Relaxed surfaces of Cr5S8Ga2 (C2/m)

Miller indices refer to the conventional cell with roughly a = 27.6 Å, b = 3.5 Å, c = 6.0 Å, beta = 91.2°. A slab's termination, or an adsorbate's site, needn't be the most stable one. Unless it was free, the lattice is the bulk crystal's, which may come from another functional.

A (100) slab (10 Cr, 4 Ga and 16 S atoms), relaxed in r2SCAN:
30
Lattice="6.9899 0 0 -3.5824 6.0673 0 0 0 25.77" pbc="T T F"
Ga 0.148 2.062 6.941
Ga 3.643 2.062 6.941
S -1.598 3.243 8.604
S 1.897 3.243 8.604
S 0.22 0.302 8.773
S 3.715 0.302 8.773
Cr 0.142 4.267 9.959
Cr 3.637 4.267 9.959
Cr 1.964 1.336 10.084
Cr 5.459 1.336 10.084
S -1.589 5.275 11.337
S 1.906 5.275 11.337
S 0.233 2.335 11.389
S 3.728 2.335 11.389
Cr 0.324 4.242 12.885
Cr 3.819 4.242 12.885
S 0.503 0.083 14.381
S 3.998 0.083 14.381
S -1.257 3.21 14.433
S 2.238 3.21 14.433
Cr 2.267 1.081 15.686
Cr 5.762 1.081 15.686
Cr 0.507 4.218 15.811
Cr 4.002 4.218 15.811
S 0.516 2.115 16.997
S 4.011 2.115 16.997
S -1.248 5.241 17.166
S 2.247 5.241 17.166
Ga 0.588 0.356 18.829
Ga 4.083 0.356 18.829
